Relaxed structures from a DFT study of these cases:
- an O vacancy with added 2 H near the interface of amorphous Al2O3 on amorphous InGaZn4O7
- an O vacancy near the interface of amorphous Al2O3 on amorphous InGaZn4O7

They can include metastable forms and reference structures, such as a clean host or a free molecule. Learned potentials proposed many of the starting structures, and made any amorphous part.

A periodic cell (Al52Ga11H2In11O154Zn44, charge +2), relaxed in r2SCAN:
274
Lattice="11 0 0 0 11 0 0 0 25.5228" pbc="T T T"
Al 3.656 1.4 0.13
Zn 3.734 4.444 0.151
H 9.121 4.554 0.161
O 8.568 7.634 0.212
Zn 0.598 1.405 0.317
Zn 2.211 6.99 0.364
Zn 5.074 8.582 0.435
Al 10.767 4.572 0.477
Ga 6.647 0.435 0.601
Zn 10.486 7.853 0.586
O 7.045 9.675 0.643
O 5.567 4.309 0.773
O 3.196 8.87 0.773
In 7.507 5.583 0.9
O 2.976 5.661 1.446
O 6 7.189 1.428
Zn 8.628 2.179 1.598
O 3.938 1.886 1.776
O 10.473 1.536 1.898
O 0.867 7.578 2.093
O 6.846 1.302 2.189
O 10.987 4.46 2.231
In 7.746 8.357 2.179
O 7.838 3.797 2.32
Zn 4.516 6.428 2.427
In 5.701 3.172 2.518
O 8.56 6.458 2.608
Zn 1.442 5.704 2.682
Zn 2.41 8.879 2.667
Zn 10.776 10.829 2.836
O 9.574 9.288 2.962
O 1.713 10.66 2.982
Ga 3.066 0.931 3.129
Zn 0.383 2.759 3.265
O 4.835 4.89 3.537
Zn 10.581 7.7 3.644
O 3.822 7.882 3.627
O 6.986 9.522 3.7
In 8.967 4.776 3.795
O 4.437 10.935 3.826
Zn 6.351 0.524 3.9
O 2.194 2.404 3.905
O 5.452 2.435 4.53
O 1.986 5.472 4.535
Zn 5.257 8.949 4.488
Ga 8.687 9.98 4.62
O 10.321 0.132 4.799
O 10.255 3.339 4.804
In 3.413 3.832 4.834
O 0.991 8.371 4.9
Zn 5.719 5.783 5.003
O 10.003 6.292 5.048
Zn 2.672 7.296 5.124
O 7.715 0.402 5.375
O 7.583 5.037 5.407
Zn 1.032 10.312 5.355
O 6.395 7.421 5.641
Zn 4.394 0.617 5.692
In 0.413 4.831 5.818
O 8.998 8.618 5.81
Zn 9.482 1.554 5.929
Ga 8.161 6.879 5.984
O 2.535 0.288 6.16
O 4.685 4.621 6.239
O 5.048 9.784 6.242
In 6.491 3.252 6.267
O 1.906 3.588 6.688
In 10.803 7.949 6.684
O 3.353 7.713 6.864
Zn 6.687 10.779 6.929
Zn 1.592 1.657 7.024
O 5.497 1.447 7.116
O 8.258 2.45 7.155
Zn 5.445 8.171 7.306
Zn 3.002 9.629 7.339
O 0.873 9.549 7.406
O 0.65 6.167 7.474
O 10.781 1.49 7.583
O 8.841 6.922 7.775
Zn 4.75 5.082 8.108
O 6.313 4.001 8.314
Zn 2.437 6.802 8.25
O 6.796 9.553 8.41
Zn 9.764 2.87 8.526
Ga 2.036 3.837 8.549
Zn 4.289 1.18 8.598
O 5.663 6.739 8.575
Zn 0.136 10.851 8.624
Zn 7.052 2.277 8.792
O 2.639 2.131 8.927
Zn 7.355 5.612 8.9
O 3.917 10.297 8.939
Zn 10.302 5.726 8.97
O 3.154 5.124 9.194
In 8.396 8.511 9.225
O 8.861 4.468 9.332
O 0.45 3.991 9.421
O 9.609 10.139 9.666
O 2.412 7.729 9.876
O 5.743 1.359 9.962
O 8.632 2.03 10.057
Zn 5.734 10.212 10.053
O 10.479 7.163 10.258
O 1.218 10.97 10.254
Zn 5.574 7.286 10.415
O 7.575 7.05 10.458
In 2.893 9.61 10.684
Ga 8.636 0.36 10.784
In 2.184 1.696 10.984
Ga 8.477 3.672 11.078
Ga 1.119 7.268 11.061
Zn 3.496 5.119 11.226
O 7.289 10.256 11.236
O 6.656 3.901 11.335
O 4.811 8.848 11.261
Ga 5.464 2.479 11.368
Zn 0.469 4.387 11.37
Zn 10.852 9.992 11.399
O 3.77 3.201 11.627
Zn 9.042 6.918 11.739
O 3.499 0.314 11.826
O 9.667 4.923 11.816
O 4.97 6.129 11.944
O 1.736 5.771 12.053
O 1.24 8.815 12.055
O 9.798 0.392 12.202
O 0.768 2.648 12.166
Zn 6.512 5.302 12.736
O 9.446 8.608 12.665
O 8.486 2.637 12.838
Zn 7.811 9.569 12.947
Zn 4.752 7.82 12.957
O 5.67 1.599 13.09
Ga 10.21 1.975 13.11
Al 4.158 0.541 13.409
O 8.047 6.182 13.584
Zn 0.061 8.573 13.681
Zn 9.719 5.246 13.755
Zn 4.273 3.301 13.896
O 3.039 7.522 13.87
Ga 7.114 2.44 14.033
Al 2.013 6.074 13.999
Zn 1.595 2.648 14.145
O 6.394 8.278 14.055
O 2.679 4.413 14.237
O 0.242 6.64 14.204
O 3.245 1.655 14.332
O 6.152 4.059 14.291
O 4.281 9.972 14.301
O 0.219 1.233 14.418
O 10.54 3.679 14.364
O 7.249 10.655 14.505
O 1.28 9.616 14.838
Al 7.645 7.283 14.912
Al 2.898 8.926 14.901
Al 5.872 9.717 15.125
Al 0.4 10.979 15.541
O 7.806 1.913 15.672
Al 8.222 0.226 15.823
O 9.145 7.736 15.795
O 4.357 5.7 15.926
O 9.74 10.369 15.878
Al 5.861 4.727 16.007
O 1.838 6.061 16.004
Al 0.138 6.704 16.023
O 4.551 3.243 16.145
Al 10.726 3.716 16.08
Al 2.972 4.419 16.107
O 6.929 6.305 16.203
O 1.471 3.256 16.304
O 5.309 0.115 16.543
O 10.076 5.36 16.538
O 3.2 8.442 16.567
O 6.616 8.926 16.555
Al 9.72 8.943 16.924
Al 4.743 1.742 17.029
O 7.303 4.075 17.02
O 0.863 0.519 17.076
O 0.318 8.186 17.068
O 9.814 2.781 17.207
Al 3.441 6.563 17.258
Al 8.446 5.385 17.383
Al 7.89 2.418 17.495
O 7.825 0.177 17.616
Al 1.553 1.989 17.561
Al 6.45 7.512 17.686
Al 1.904 8.684 17.774
Al 6.261 10.272 17.782
O 3.094 4.772 17.878
O 3.237 1.488 17.966
O 6.07 2.171 18.187
O 4.985 6.704 18.256
O 7.821 6.681 18.497
O 2.396 7.236 18.598
O 9.361 9.38 18.624
O 6.006 8.945 18.881
O 2.102 10.027 18.866
O 0.996 2.92 18.995
Al 10.117 3.092 19.01
O 9.133 4.596 19.014
O 8.729 1.955 19.149
Al 8.919 0.174 19.251
Al 3.179 0.353 19.326
Al 2.549 4.255 19.411
Al 5.66 3.13 19.593
O 6.307 4.776 19.818
O 4.82 10.909 19.766
Al 5.113 6.091 19.888
O 3.884 3.126 20.023
Al 8.056 5.621 19.982
Al 9.843 8.343 19.971
O 1.169 5.272 20.059
O 10.573 0.239 20.228
O 0.58 8.355 20.192
Al 1.994 7.006 20.3
Al 4.91 8.982 20.301
Al 1.041 10.092 20.401
O 7.657 10.907 20.523
O 3.562 5.678 20.574
O 9.255 6.821 20.624
O 2.2 0.475 20.81
O 5.777 7.375 20.895
O 3.216 8.524 20.934
Al 6.048 0.434 21.066
O 5.918 2.209 21.085
O 10.418 3.052 21.163
Al 0.781 4.281 21.407
O 9.237 9.107 21.468
Al 10.858 1.235 21.755
Al 4.232 2.748 21.784
O 7.999 5.089 21.756
O 5.493 9.716 21.855
O 2.382 3.74 22.069
O 1.873 6.696 22.12
Al 8.358 10.479 22.146
Al 9.001 7.476 22.242
Al 9.321 4.02 22.302
O 0.723 10.245 22.405
Al 3.428 5.467 22.481
Al 2.358 0.379 22.591
O 9.345 0.955 22.607
O 4.051 1.129 22.594
O 4.947 4.244 22.559
Al 5.81 7.91 22.634
Al 2.926 8.16 22.709
O 10.819 4.91 22.785
O 6.819 0.427 22.93
Al 6.71 4.447 22.86
O 1.156 1.717 22.984
O 4.297 7.032 23.053
O 7.503 7.626 23.103
O 8.023 3.213 23.222
O 10.437 7.599 23.253
O 3.204 9.926 23.469
Al 5.066 10.629 23.475
Al 0.804 6.41 23.614
Al 10.597 9.375 23.573
Al 8.046 1.536 23.664
O 8.83 9.796 23.819
Al 1.826 3.324 23.856
O 2.391 5.159 24.052
O 1.905 7.936 24.207
O 5.782 9 24.166
O 6.682 5.358 24.362
Al 7.644 8.735 24.646
O 3.275 2.812 24.73
H 6.011 4.857 24.92
O 5.069 0.473 25.114
O 0.528 3.234 25.135
Al 2.107 9.627 25.066
O 0.274 9.581 25.214
O 8.037 1.415 25.372
O 0.279 6.121 25.35
O 2.194 0.409 25.459

A periodic cell (Al52Ga11H2In11O154Zn44, charge +1, net moment 1 μB), relaxed in r2SCAN:
274
Lattice="11 0 0 0 11 0 0 0 25.5228" pbc="T T T"
Al 3.629 1.337 0.033
Zn 3.696 4.439 0.024
H 9.034 4.638 0.021
O 5.756 4.116 0.07
O 8.532 7.615 0.135
Zn 0.558 1.31 0.276
Al 10.713 4.53 0.445
Zn 2.199 6.987 0.44
Zn 5.077 8.579 0.357
Zn 10.485 7.863 0.479
Ga 6.618 0.417 0.55
O 7.004 9.648 0.566
In 7.518 5.611 0.847
O 3.213 8.849 0.768
O 5.983 7.099 1.326
O 3.02 5.583 1.403
Zn 8.614 2.14 1.576
O 4.003 1.846 1.683
O 10.436 1.486 1.865
O 0.902 7.538 2.069
In 7.749 8.351 2.114
O 6.853 1.25 2.165
O 7.759 3.811 2.197
O 10.919 4.42 2.198
In 5.704 3.092 2.419
Zn 4.483 6.464 2.409
Zn 1.427 5.633 2.638
O 8.549 6.449 2.565
Zn 2.416 8.88 2.662
Zn 10.784 10.796 2.828
O 9.571 9.257 2.923
O 1.719 10.667 2.853
Ga 3.077 0.919 3.054
Zn 0.354 2.699 3.233
O 4.895 4.825 3.35
Zn 10.589 7.669 3.598
O 3.823 7.863 3.62
O 6.978 9.498 3.643
In 8.962 4.744 3.729
O 2.199 2.395 3.8
O 4.416 10.921 3.805
Zn 6.327 0.507 3.897
O 5.455 2.428 4.47
O 1.995 5.437 4.489
Zn 5.282 8.906 4.479
Ga 8.671 9.95 4.59
O 10.303 0.1 4.779
O 10.223 3.292 4.758
In 3.429 3.792 4.764
Zn 5.756 5.729 4.869
O 0.984 8.366 4.872
O 10.002 6.266 5
Zn 2.651 7.268 5.113
O 7.584 4.998 5.341
O 7.699 0.372 5.353
Zn 0.976 10.289 5.41
O 6.37 7.374 5.588
Zn 4.347 0.562 5.681
In 0.408 4.785 5.787
O 8.971 8.589 5.785
Zn 9.463 1.542 5.91
Ga 8.145 6.843 5.938
O 4.694 4.645 6.135
O 2.497 0.252 6.171
In 6.478 3.221 6.231
O 5.065 9.759 6.219
In 10.782 7.906 6.647
O 1.92 3.563 6.669
O 3.322 7.71 6.856
Zn 6.674 10.783 6.931
O 5.45 1.435 7.076
Zn 1.585 1.643 7.052
O 8.229 2.415 7.155
Zn 5.421 8.149 7.276
O 0.816 9.52 7.413
Zn 2.954 9.607 7.364
O 0.632 6.14 7.456
O 10.757 1.472 7.576
O 8.799 6.879 7.743
Zn 4.723 5.101 8.016
Zn 2.403 6.793 8.247
O 6.281 4.007 8.259
O 6.786 9.566 8.424
Zn 9.74 2.857 8.524
Ga 2.022 3.838 8.537
Zn 4.271 1.18 8.588
O 5.637 6.739 8.559
Zn 0.088 10.835 8.631
Zn 7.03 2.303 8.8
O 2.615 2.127 8.929
Zn 7.33 5.604 8.877
O 3.897 10.294 8.934
Zn 10.284 5.708 8.956
O 3.156 5.122 9.166
In 8.394 8.488 9.177
O 8.833 4.458 9.336
O 0.44 3.99 9.426
O 9.562 10.134 9.693
O 2.376 7.733 9.871
O 5.715 1.379 9.954
O 8.609 2.033 10.072
Zn 5.723 10.213 10.065
O 10.444 7.157 10.246
O 1.192 10.97 10.251
O 7.55 7.059 10.441
Zn 5.549 7.283 10.407
In 2.87 9.614 10.685
Ga 8.596 0.364 10.812
In 2.155 1.704 10.99
Ga 8.454 3.676 11.091
Ga 1.083 7.273 11.059
Zn 3.478 5.128 11.212
O 6.631 3.907 11.334
O 4.784 8.844 11.257
O 7.219 10.328 11.315
Ga 5.436 2.481 11.379
Zn 0.436 4.395 11.377
Zn 10.823 9.999 11.403
O 3.742 3.211 11.617
Zn 9.003 6.945 11.738
O 3.479 0.32 11.824
O 9.632 4.941 11.831
O 4.945 6.144 11.954
O 1.709 5.783 12.059
O 1.203 8.816 12.059
O 9.783 0.403 12.211
O 0.732 2.656 12.174
Zn 6.491 5.311 12.739
O 9.402 8.626 12.683
O 8.456 2.643 12.868
Zn 4.731 7.843 12.975
Zn 7.76 9.59 13.002
O 5.639 1.613 13.112
Ga 10.18 1.979 13.127
Al 4.117 0.554 13.417
O 8.011 6.22 13.602
Zn 0.024 8.6 13.695
Zn 9.688 5.29 13.772
Zn 4.255 3.311 13.921
O 3.009 7.543 13.885
Al 1.995 6.09 14.006
Ga 7.088 2.436 14.072
O 6.338 8.322 14.098
Zn 1.556 2.686 14.153
O 0.228 6.676 14.245
O 3.191 1.684 14.302
O 6.143 4.077 14.294
O 2.664 4.437 14.254
O 4.221 9.998 14.325
O 10.523 3.726 14.374
O 0.183 1.268 14.452
O 7.204 10.652 14.575
Al 7.586 7.321 14.931
Al 2.856 8.94 14.931
O 1.235 9.642 14.865
Al 5.789 9.77 15.209
Al 0.358 0.015 15.579
O 7.766 1.909 15.725
Al 8.126 0.209 15.932
O 9.04 7.814 15.852
O 9.696 10.424 15.939
Al 5.85 4.766 16.005
O 4.335 5.718 15.976
O 1.835 6.053 16.038
O 4.538 3.272 16.123
Al 10.705 3.758 16.09
Al 2.951 4.426 16.134
Al 0.176 6.713 16.065
O 6.861 6.359 16.214
O 1.437 3.282 16.328
O 5.277 0.188 16.541
O 10.06 5.412 16.547
O 3.179 8.438 16.588
O 6.389 8.95 16.667
O 7.33 4.144 16.962
Al 9.716 8.978 16.955
O 0.838 0.547 17.115
Al 4.757 1.81 17.064
O 0.31 8.2 17.09
O 9.79 2.834 17.219
Al 3.442 6.532 17.331
Al 8.431 5.453 17.389
Al 7.877 2.513 17.491
Al 1.522 2.023 17.598
O 7.72 0.112 17.701
Al 6.372 7.513 17.741
Al 1.91 8.684 17.818
O 3.07 4.738 17.92
Al 6.059 10.306 17.938
O 3.216 1.579 17.953
O 6.099 2.333 18.178
O 4.978 6.611 18.375
O 7.74 6.672 18.512
O 2.397 7.223 18.624
O 9.456 9.489 18.65
O 2.212 10.056 18.851
Al 10.091 3.129 19.022
O 9.135 4.64 19.018
O 5.947 8.873 19.024
O 8.712 1.968 19.143
O 0.95 2.922 19.05
Al 8.91 0.193 19.22
O 5.06 0.153 19.335
Al 3.306 0.381 19.252
Al 2.579 4.255 19.491
Al 5.72 3.112 19.692
O 6.429 4.726 19.999
Al 8.146 5.715 20.01
Al 5.172 5.972 19.997
Al 9.989 8.555 20.028
O 3.927 3.102 20.078
O 1.156 5.3 20.06
O 10.671 0.312 20.249
O 0.711 8.445 20.169
Al 2.002 7.008 20.328
O 9.32 7.037 20.411
Al 1.176 10.177 20.421
Al 4.985 8.707 20.493
O 3.587 5.575 20.62
O 7.749 10.824 20.553
O 2.441 0.442 20.811
Al 6.095 0.366 20.852
O 3.285 8.353 20.98
O 5.893 2.092 21.135
O 5.825 7.217 21.098
O 10.288 3.139 21.17
Al 0.695 4.323 21.397
O 9.525 9.201 21.629
Al 10.755 1.379 21.706
O 5.305 9.986 21.651
Al 4.209 2.623 21.822
O 8.401 5.492 21.889
O 2.269 3.719 22.03
O 1.849 6.628 22.132
Al 9.086 7.311 22.143
Al 8.376 10.444 22.222
Al 9.232 4.074 22.44
O 0.898 10.146 22.38
Al 3.32 5.335 22.503
Al 2.342 0.327 22.617
O 9.266 1.068 22.569
O 3.961 1.144 22.783
O 4.753 4.046 22.788
Al 2.964 8.056 22.759
O 1.079 1.679 22.912
O 10.844 4.8 22.903
Al 5.929 7.343 22.93
O 7.648 7.924 22.925
O 6.841 0.321 22.997
H 7.445 5.74 23.09
O 4.231 6.825 23.149
O 10.465 7.494 23.234
O 7.782 3.325 23.302
Al 10.608 9.311 23.399
Al 5.064 10.564 23.378
O 3.248 9.815 23.467
Al 7.955 1.571 23.628
O 6.68 5.814 23.737
Al 0.82 6.339 23.662
Al 1.683 3.276 23.819
Al 6.159 4.128 23.856
O 8.936 9.906 23.904
O 2.287 5.078 24.067
O 5.768 8.844 24.055
O 1.936 7.827 24.244
Al 7.704 8.803 24.556
O 3.096 2.781 24.786
Al 2.113 9.554 25.017
O 5.046 0.377 25.078
O 0.373 3.147 25.103
O 0.288 9.499 25.104
O 7.958 1.476 25.343
O 2.165 0.348 25.364
O 0.245 6.084 25.388

A periodic cell (Al52Ga11H2In11O154Zn44, charge +1, net moment 1 μB), relaxed in r2SCAN:
274
Lattice="11 0 0 0 11 0 0 0 25.5228" pbc="T T T"
Al 3.664 1.366 0.005
Zn 3.683 4.431 0.033
O 5.688 3.943 0.136
H 8.984 4.508 0.058
O 8.707 7.652 0.136
Zn 0.507 1.2 0.168
Zn 5.099 8.609 0.333
Al 10.624 4.395 0.438
Zn 2.272 7.078 0.447
Ga 6.652 0.386 0.549
O 7.055 9.619 0.564
In 7.435 5.659 0.723
Zn 10.477 8.506 0.832
O 3.232 8.899 0.757
O 3.008 5.616 1.375
O 5.964 7.168 1.363
Zn 8.613 2.129 1.568
O 3.993 1.852 1.673
O 10.451 1.483 1.821
O 0.961 7.558 2.02
In 7.748 8.325 2.122
O 6.853 1.235 2.159
O 7.772 3.794 2.163
O 10.947 4.405 2.166
In 5.717 3.113 2.314
Zn 4.472 6.484 2.404
O 8.434 6.398 2.522
Zn 1.42 5.647 2.608
O 9.732 9.171 2.584
Zn 2.453 8.904 2.668
Zn 10.77 10.829 2.817
O 1.713 10.665 2.909
Ga 3.08 0.924 3.032
Zn 0.37 2.69 3.19
O 4.899 4.836 3.305
Zn 10.597 7.672 3.627
O 3.846 7.889 3.63
O 7.06 9.568 3.621
In 8.941 4.723 3.684
O 2.2 2.387 3.803
O 4.419 10.937 3.815
Zn 6.298 0.613 3.925
O 5.489 2.485 4.417
O 2.024 5.432 4.453
Zn 5.33 8.932 4.456
O 10.216 0.045 4.729
O 10.21 3.237 4.72
In 3.468 3.789 4.705
Ga 8.586 10.017 4.669
Zn 5.765 5.731 4.817
O 10.056 6.177 4.909
O 0.987 8.339 4.883
Zn 2.667 7.261 5.106
O 7.591 5.011 5.333
O 7.65 0.425 5.426
Zn 0.933 10.259 5.377
O 9.052 8.471 5.495
O 6.36 7.386 5.552
Zn 4.278 0.488 5.704
In 0.431 4.746 5.735
Zn 9.446 1.6 5.892
Ga 8.125 6.827 5.889
O 4.693 4.669 6.103
O 2.433 0.202 6.184
In 6.45 3.229 6.227
O 5.112 9.756 6.201
In 10.759 7.86 6.648
O 1.923 3.549 6.657
O 3.296 7.732 6.863
O 5.37 1.456 7.041
Zn 1.571 1.642 7.041
Zn 6.617 10.831 6.998
O 8.202 2.449 7.166
Zn 5.38 8.152 7.26
O 0.629 6.095 7.435
O 0.724 9.514 7.406
Zn 2.83 9.587 7.428
O 10.728 1.477 7.542
O 8.857 6.987 7.664
Zn 4.689 5.114 7.984
Zn 2.379 6.774 8.237
O 6.235 4.007 8.261
Zn 9.731 2.872 8.52
Ga 1.997 3.838 8.524
O 5.627 6.743 8.541
O 6.781 9.582 8.451
Zn 4.245 1.189 8.593
Zn 0.049 10.857 8.632
Zn 7.024 2.329 8.813
O 2.583 2.124 8.921
Zn 7.272 5.587 8.923
Zn 10.277 5.71 8.944
O 3.869 10.296 8.921
O 3.136 5.12 9.156
In 8.397 8.498 9.189
O 8.807 4.489 9.322
O 0.412 3.983 9.42
O 9.539 10.159 9.709
O 2.342 7.753 9.84
O 5.705 1.385 9.943
O 8.607 2.054 10.075
Zn 5.716 10.225 10.086
O 10.423 7.166 10.228
O 1.175 10.975 10.241
O 7.537 7.062 10.428
Zn 5.529 7.293 10.393
In 2.855 9.618 10.687
Ga 8.581 0.387 10.836
In 2.144 1.707 10.989
Ga 1.066 7.28 11.045
Ga 8.45 3.689 11.099
Zn 3.47 5.125 11.215
O 4.771 8.848 11.25
O 6.623 3.918 11.322
O 7.199 10.362 11.348
Ga 5.427 2.488 11.377
Zn 0.432 4.399 11.376
Zn 10.81 10.012 11.411
O 3.73 3.209 11.589
Zn 8.989 6.95 11.74
O 3.477 0.323 11.816
O 9.628 4.952 11.827
O 4.941 6.151 11.942
O 1.701 5.792 12.045
O 1.194 8.82 12.049
O 9.782 0.422 12.22
O 0.729 2.664 12.174
Zn 6.48 5.316 12.745
O 9.401 8.638 12.667
O 8.449 2.654 12.867
Zn 4.73 7.849 12.978
Zn 7.755 9.592 13.019
O 5.636 1.621 13.109
Ga 10.178 1.998 13.142
Al 4.117 0.551 13.412
O 8.006 6.233 13.599
Zn 0.019 8.605 13.696
Zn 9.684 5.302 13.779
O 3.006 7.545 13.881
Zn 4.263 3.302 13.956
Al 1.995 6.092 14.011
Ga 7.089 2.438 14.079
O 6.33 8.324 14.104
Zn 1.561 2.687 14.158
O 2.672 4.44 14.247
O 0.227 6.683 14.24
O 3.19 1.679 14.294
O 6.145 4.082 14.295
O 4.219 9.997 14.323
O 10.518 3.73 14.367
O 0.185 1.273 14.455
O 7.202 10.642 14.593
Al 7.576 7.325 14.942
Al 2.853 8.939 14.935
O 1.234 9.647 14.856
Al 5.777 9.774 15.23
Al 0.362 0.018 15.584
O 7.772 1.903 15.726
Al 8.131 0.202 15.945
O 9.027 7.831 15.857
Al 5.855 4.769 16.013
O 4.336 5.716 15.993
O 1.832 6.043 16.028
O 9.704 10.425 15.952
O 4.54 3.267 16.12
Al 10.71 3.761 16.085
Al 2.948 4.433 16.143
Al 0.181 6.714 16.064
O 6.855 6.359 16.218
O 1.442 3.283 16.322
O 5.279 0.18 16.544
O 10.059 5.416 16.526
O 3.176 8.434 16.588
O 6.356 8.936 16.687
O 7.34 4.145 16.948
Al 9.717 8.978 16.975
O 0.855 0.554 17.112
Al 4.764 1.804 17.065
O 0.314 8.199 17.083
O 9.8 2.835 17.213
Al 8.438 5.454 17.386
Al 3.459 6.527 17.359
Al 7.888 2.522 17.49
Al 1.532 2.03 17.604
O 7.723 0.086 17.706
Al 6.373 7.511 17.771
Al 1.91 8.679 17.823
O 3.071 4.731 17.935
O 3.227 1.587 17.959
Al 6.061 10.292 17.957
O 6.107 2.336 18.166
O 4.981 6.613 18.409
O 7.757 6.676 18.507
O 2.399 7.219 18.627
O 9.474 9.483 18.673
O 2.218 10.054 18.845
O 0.958 2.934 19.049
Al 10.097 3.132 19.022
O 9.142 4.644 18.994
O 8.72 1.964 19.128
O 5.97 8.864 19.067
Al 8.923 0.189 19.224
Al 3.322 0.372 19.246
O 5.078 0.168 19.319
Al 2.575 4.255 19.515
Al 5.714 3.108 19.679
O 6.419 4.714 19.955
Al 8.144 5.705 20.002
Al 5.173 5.958 20.035
O 3.93 3.103 20.119
O 1.15 5.316 20.062
Al 9.988 8.557 20.078
O 10.693 0.337 20.245
O 0.719 8.444 20.167
Al 2.012 7.017 20.334
O 9.303 7.046 20.442
Al 1.186 10.181 20.42
O 3.575 5.574 20.638
Al 5.035 8.663 20.559
O 7.758 10.837 20.554
O 2.468 0.44 20.799
Al 6.103 0.368 20.838
O 3.312 8.336 20.993
O 5.925 2.097 21.129
O 10.276 3.151 21.157
O 5.84 7.163 21.172
Al 0.652 4.36 21.399
O 9.56 9.272 21.641
O 5.314 10.004 21.649
Al 10.749 1.409 21.692
O 8.328 5.439 21.817
Al 4.293 2.631 21.856
O 2.222 3.774 22.065
O 1.849 6.646 22.145
Al 9.035 7.149 22.184
Al 8.383 10.473 22.227
Al 9.162 4.078 22.431
O 0.954 10.116 22.361
Al 3.296 5.341 22.529
Al 2.37 0.332 22.591
O 9.266 1.104 22.573
O 3.981 1.155 22.798
O 4.774 4.086 22.821
Al 2.975 8.057 22.771
O 1.089 1.664 22.892
O 10.771 4.846 22.875
O 6.85 0.33 23.004
O 7.675 7.877 22.966
Al 5.989 7.21 23.06
O 4.214 6.811 23.192
O 10.45 7.496 23.209
O 7.759 3.336 23.347
Al 10.595 9.314 23.322
Al 5.108 10.542 23.384
O 3.276 9.808 23.469
Al 7.948 1.587 23.64
Al 0.796 6.356 23.633
Al 1.663 3.266 23.809
Al 6.188 4.221 23.922
O 8.947 9.923 23.902
O 2.182 5.106 24.12
O 5.794 8.839 24.052
O 6.61 5.884 24.173
O 1.882 7.849 24.268
Al 7.766 8.777 24.554
O 3.082 2.801 24.766
Al 2.15 9.605 24.984
O 0.312 9.679 25.044
O 5.074 0.366 25.087
O 0.336 3.086 25.059
O 8.001 1.434 25.35
O 10.966 6.034 25.312
H 10.109 6.537 25.291
O 2.216 0.371 25.364
